Relaxed structures: Fm-3m GeTe(110) on I41/amd HfSiO4(100)

3 cells of GeTe(110) on 2 of HfSiO4(100), with [001] along [001]; the film is strained by +4.0% and +0.3% in the plane and −1.4% along its normal. The learned potential PET-MAD placed the film on the substrate, for up to three pairs of terminations. DFT then relaxed up to 6 Å on each side of the interface, with the rest of the substrate held and the rest of the film rigid, and the same atoms of each slab alone.

The interface (33 Ge, 24 Hf, 96 O, 24 Si and 33 Te atoms), relaxed in r2SCAN+rVV10:
210
Lattice="5.9625 0 0 0 13.114 0 0 0 56" pbc="T T F"
O 5.711 0 7.309
O 4.722 3.277 7.309
O 5.711 6.557 7.309
O 4.722 9.834 7.309
O 3.362 1.182 8.362
O 1.109 2.094 8.36
Si 5.926 3.277 8.365
O 1.108 4.462 8.36
O 3.361 5.371 8.36
Si 4.507 6.555 8.366
O 3.362 7.739 8.362
O 1.109 8.651 8.36
Si 5.926 9.834 8.365
O 1.108 11.019 8.36
O 3.361 11.928 8.36
Si 4.507 13.112 8.366
Hf 1.419 -0.001 8.543
Hf 3.05 3.277 8.543
Hf 1.419 6.556 8.543
Hf 3.05 9.835 8.543
O 4.947 3.279 9.715
O 5.487 6.555 9.714
O 4.947 9.836 9.715
O 5.487 13.112 9.714
O 2.587 3.279 10.562
O 1.883 6.555 10.563
O 2.587 9.836 10.562
O 1.883 13.112 10.563
Si 2.972 -0.001 11.774
Hf 5.941 0 11.766
O 4.043 1.214 11.777
O 0.427 2.063 11.778
Si 1.5 3.277 11.775
Hf 4.493 3.279 11.766
O 0.428 4.492 11.778
O 4.044 5.342 11.777
Si 2.972 6.556 11.774
Hf 5.941 6.557 11.766
O 4.043 7.771 11.777
O 0.427 8.62 11.778
Si 1.5 9.834 11.775
Hf 4.493 9.836 11.766
O 0.428 11.049 11.778
O 4.044 11.899 11.777
O 1.904 0 12.989
O 2.567 3.279 12.989
O 1.904 6.557 12.989
O 2.567 9.835 12.989
O 5.549 0 13.841
O 4.886 3.279 13.841
O 5.549 6.557 13.841
O 4.886 9.835 13.841
Hf 1.491 0 15.054
Si 4.472 0 15.054
O 3.395 1.213 15.054
O 1.077 2.065 15.054
Si 0 3.279 15.054
Hf 2.981 3.279 15.054
O 1.077 4.492 15.054
O 3.395 5.344 15.054
Hf 1.491 6.557 15.054
Si 4.472 6.557 15.054
O 3.395 7.77 15.054
O 1.077 8.622 15.054
Si 0 9.835 15.054
Hf 2.981 9.835 15.054
O 1.077 11.049 15.054
O 3.395 11.901 15.054
O 5.549 0 16.268
O 4.886 3.279 16.268
O 5.549 6.557 16.268
O 4.886 9.835 16.268
O 1.904 0 17.12
O 2.567 3.279 17.12
O 1.904 6.557 17.12
O 2.567 9.835 17.12
Hf 0 0 18.333
Si 2.981 0 18.333
O 4.058 1.213 18.333
O 0.414 2.065 18.333
Si 1.491 3.279 18.333
Hf 4.472 3.279 18.333
O 0.414 4.492 18.333
O 4.058 5.344 18.333
Hf 0 6.557 18.333
Si 2.981 6.557 18.333
O 4.058 7.77 18.333
O 0.414 8.622 18.333
Si 1.491 9.835 18.333
Hf 4.472 9.835 18.333
O 0.414 11.049 18.333
O 4.058 11.901 18.333
O 1.904 0 19.546
O 2.567 3.279 19.546
O 1.904 6.557 19.546
O 2.567 9.835 19.546
O 5.549 0 20.398
O 4.886 3.279 20.398
O 5.549 6.557 20.398
O 4.886 9.835 20.398
Hf 1.494 0.003 21.612
Si 4.476 -0.001 21.615
O 3.4 1.211 21.612
O 1.062 2.063 21.618
Hf 2.976 3.278 21.615
Si 5.954 3.281 21.619
O 1.071 4.491 21.609
O 3.405 5.344 21.605
Hf 1.5 6.556 21.607
Si 4.475 6.559 21.609
O 3.407 7.777 21.608
O 1.072 8.626 21.616
Hf 2.973 9.839 21.613
Si 5.955 9.835 21.617
O 1.066 11.05 21.62
O 3.4 11.901 21.608
O 4.871 3.28 22.831
O 5.562 6.561 22.818
O 4.872 9.844 22.831
O 5.548 13.108 22.838
O 1.937 6.559 23.646
O 2.557 3.247 23.671
O 2.566 9.878 23.69
O 1.912 13.107 23.677
O 0.415 4.49 24.801
Hf 0.037 6.559 24.842
O 0.413 8.637 24.781
Hf 0.004 0.008 24.9
Si 2.982 0.005 24.906
O 4.075 1.207 24.91
Si 1.499 3.279 24.916
Hf 4.449 3.298 24.899
O 4.067 5.374 24.928
Si 2.941 6.561 24.942
O 4.055 7.76 24.919
Si 1.493 9.844 24.916
Hf 4.458 9.819 24.885
O 4.058 11.9 24.927
O 0.384 2.085 24.969
O 0.385 11.038 24.979
O 1.863 0.042 26.077
O 2.617 3.288 26.083
O 1.778 6.56 26.06
O 2.589 9.82 26.118
Te 5.274 4.274 27.837
Te 5.349 8.855 27.861
Te 5.255 0.039 27.953
Ge 2.322 4.391 28.048
Ge 2.265 8.838 27.968
Ge 2.045 0.032 28.125
Ge 5.216 2.439 29.923
Ge 5.188 11.069 29.86
Te 2.295 2.273 29.959
Te 2.328 6.565 30.035
Ge 5.126 6.805 30.003
Te 2.329 10.838 29.956
Te 5.302 4.435 32.036
Te 5.286 8.768 32.049
Te 5.295 0.022 32.059
Ge 2.169 4.688 32.096
Ge 2.161 8.99 32.106
Ge 2.128 0.291 32.175
Te 2.304 2.255 34.141
Ge 5.18 2.518 34.14
Te 2.304 6.626 34.141
Ge 5.18 6.89 34.14
Te 2.304 10.998 34.141
Ge 5.18 11.261 34.14
Te 5.285 0.069 36.213
Ge 2.199 0.333 36.212
Te 5.285 4.441 36.213
Ge 2.199 4.704 36.212
Te 5.285 8.812 36.213
Ge 2.199 9.075 36.212
Te 2.304 2.255 38.285
Ge 5.18 2.518 38.283
Te 2.304 6.626 38.285
Ge 5.18 6.89 38.283
Te 2.304 10.998 38.285
Ge 5.18 11.261 38.283
Te 5.285 0.069 40.356
Ge 2.199 0.333 40.355
Te 5.285 4.441 40.356
Ge 2.199 4.704 40.355
Te 5.285 8.812 40.356
Ge 2.199 9.075 40.355
Te 2.304 2.255 42.428
Ge 5.18 2.518 42.427
Te 2.304 6.626 42.428
Ge 5.18 6.89 42.427
Te 2.304 10.998 42.428
Ge 5.18 11.261 42.427
Ge 2.069 0.267 44.389
Ge 2.069 4.638 44.389
Ge 2.069 9.009 44.389
Te 5.306 0.054 44.476
Te 5.306 4.426 44.476
Te 5.306 8.797 44.476
Te 2.328 2.19 46.631
Te 2.328 6.562 46.631
Te 2.328 10.933 46.631
Ge 5.177 2.344 46.838
Ge 5.177 6.716 46.838
Ge 5.177 11.087 46.838
Ge 2.066 0.048 48.419
Ge 2.066 4.42 48.419
Ge 2.066 8.791 48.419
Te 5.343 0.041 48.703
Te 5.343 4.412 48.703
Te 5.343 8.784 48.703

The strained slab of Fm-3m GeTe(110) alone (33 Ge and 33 Te atoms), relaxed in r2SCAN+rVV10:
66
Lattice="5.9625 0 0 0 13.114 0 0 0 34.56" pbc="T T F"
Te 5.399 0.028 6.904
Te 5.399 4.398 6.904
Te 5.4 8.77 6.905
Ge 2.091 0.017 7.165
Ge 2.09 4.389 7.166
Ge 2.091 8.76 7.166
Ge 5.247 2.327 8.764
Ge 5.248 6.698 8.765
Ge 5.247 11.07 8.764
Te 2.381 2.165 8.952
Te 2.382 6.536 8.953
Te 2.382 10.908 8.953
Te 5.367 0.032 11.062
Te 5.368 4.403 11.062
Te 5.367 8.774 11.061
Ge 2.128 0.257 11.191
Ge 2.128 4.628 11.191
Ge 2.127 9 11.191
Te 2.364 2.253 13.137
Ge 5.24 2.516 13.136
Te 2.364 6.624 13.137
Ge 5.24 6.888 13.136
Te 2.364 10.995 13.137
Ge 5.24 11.259 13.136
Te 5.345 0.067 15.209
Ge 2.259 0.331 15.208
Te 5.345 4.438 15.209
Ge 2.259 4.702 15.208
Te 5.345 8.81 15.209
Ge 2.259 9.073 15.208
Te 2.364 2.253 17.281
Ge 5.24 2.516 17.279
Te 2.364 6.624 17.281
Ge 5.24 6.888 17.279
Te 2.364 10.995 17.281
Ge 5.24 11.259 17.279
Te 5.345 0.067 19.352
Ge 2.259 0.331 19.351
Te 5.345 4.438 19.352
Ge 2.259 4.702 19.351
Te 5.345 8.81 19.352
Ge 2.259 9.073 19.351
Te 2.364 2.253 21.424
Ge 5.24 2.516 21.423
Te 2.364 6.624 21.424
Ge 5.24 6.888 21.423
Te 2.364 10.995 21.424
Ge 5.24 11.259 21.423
Ge 2.129 0.264 23.385
Ge 2.129 4.636 23.385
Ge 2.129 9.007 23.385
Te 5.367 0.052 23.472
Te 5.367 4.423 23.472
Te 5.367 8.795 23.472
Te 2.388 2.188 25.627
Te 2.388 6.559 25.627
Te 2.388 10.931 25.627
Ge 5.237 2.342 25.834
Ge 5.237 6.713 25.834
Ge 5.237 11.085 25.834
Ge 2.126 0.046 27.415
Ge 2.126 4.418 27.415
Ge 2.126 8.789 27.415
Te 5.404 0.039 27.699
Te 5.404 4.41 27.699
Te 5.404 8.781 27.699
